Relaxed crystal structures

Ba2PbO4 (I4/mmm), relaxed in r2SCAN+rVV10:
{"group": "I4/mmm", "cell": {"a": 4.312, "c": 13.237}, "sites": [["Pb", "2a", 0, 0, 0], ["O", "4c", 0, 0.5, 0], ["Ba", "4e", 0, 0, 0.3555], ["O", "4e", 0, 0, 0.1629]]}

Ba2PbO4 (I4/mmm), relaxed in HSE06:
{"group": "I4/mmm", "cell": {"a": 4.317, "c": 13.195}, "sites": [["Pb", "2a", 0, 0, 0], ["O", "4c", 0, 0.5, 0], ["Ba", "4e", 0, 0, 0.3555], ["O", "4e", 0, 0, 0.1619]]}

Ba2HfS4 (I4/mmm), relaxed in r2SCAN+rVV10:
{"group": "I4/mmm", "cell": {"a": 4.922, "c": 15.749}, "sites": [["Hf", "2a", 0, 0, 0], ["S", "4c", 0, 0.5, 0], ["Ba", "4e", 0, 0, 0.3577], ["S", "4e", 0, 0, 0.1624]]}

Ba2HfSe2S2 (I4/mmm), relaxed in r2SCAN+rVV10:
{"group": "I4/mmm", "cell": {"a": 4.939, "c": 16.352}, "sites": [["Hf", "2a", 0, 0, 0], ["S", "4c", 0, 0.5, 0], ["Ba", "4e", 0, 0, 0.3611], ["Se", "4e", 0, 0, 0.1643]]}

Na2Ba2OTe2 (I4/mmm), relaxed in r2SCAN+rVV10:
{"group": "I4/mmm", "cell": {"a": 4.951, "c": 16.963}, "sites": [["Ba", "4e", 0, 0, 0.1476], ["Na", "4c", 0, 0.5, 0], ["Te", "4e", 0, 0, 0.3643], ["O", "2a", 0, 0, 0]]}

Ba2Ca2CTe2 (I4/mmm), relaxed in r2SCAN+rVV10:
{"group": "I4/mmm", "cell": {"a": 5.045, "c": 17.558}, "sites": [["Ba", "4e", 0, 0, 0.1575], ["Ca", "4c", 0, 0.5, 0], ["Te", "4e", 0, 0, 0.3691], ["C", "2a", 0, 0, 0]]}

K2Ba2OTe2 (I4/mmm), relaxed in r2SCAN:
{"group": "I4/mmm", "cell": {"a": 5.24, "c": 17.382}, "sites": [["Ba", "4e", 0, 0, 0.1472], ["K", "4c", 0, 0.5, 0], ["Te", "4e", 0, 0, 0.355], ["O", "2a", 0, 0, 0]]}

Ba2PoO4 (I4/mmm), relaxed in r2SCAN+rVV10:
{"group": "I4/mmm", "cell": {"a": 4.396, "c": 13.489}, "sites": [["Po", "2a", 0, 0, 0], ["O", "4c", 0, 0.5, 0], ["Ba", "4e", 0, 0, 0.3528], ["O", "4e", 0, 0, 0.1676]]}

Ra2Ba2P2O (I4/mmm), relaxed in r2SCAN+rVV10:
{"group": "I4/mmm", "cell": {"a": 5.131, "c": 17.293}, "sites": [["Ra", "4e", 0, 0, 0.1762], ["Ba", "4c", 0, 0.5, 0], ["P", "4e", 0, 0, 0.3676], ["O", "2a", 0, 0, 0]]}

Ba2CaH2Te2 (I4/mmm), relaxed in r2SCAN:
{"group": "I4/mmm", "cell": {"a": 4.834, "c": 18.131}, "sites": [["Ca", "2a", 0, 0, 0], ["H", "4c", 0, 0.5, 0], ["Ba", "4e", 0, 0, 0.3621], ["Te", "4e", 0, 0, 0.1686]]}

Na2Ba2Po2O (I4/mmm), relaxed in r2SCAN:
{"group": "I4/mmm", "cell": {"a": 5.071, "c": 17.288}, "sites": [["Ba", "4e", 0, 0, 0.1446], ["Na", "4c", 0, 0.5, 0], ["Po", "4e", 0, 0, 0.3638], ["O", "2a", 0, 0, 0]]}

Na2Ba2Po2O (I4/mmm), relaxed in r2SCAN+rVV10:
{"group": "I4/mmm", "cell": {"a": 5.04, "c": 17.156}, "sites": [["Ba", "4e", 0, 0, 0.1457], ["Na", "4c", 0, 0.5, 0], ["Po", "4e", 0, 0, 0.3639], ["O", "2a", 0, 0, 0]]}
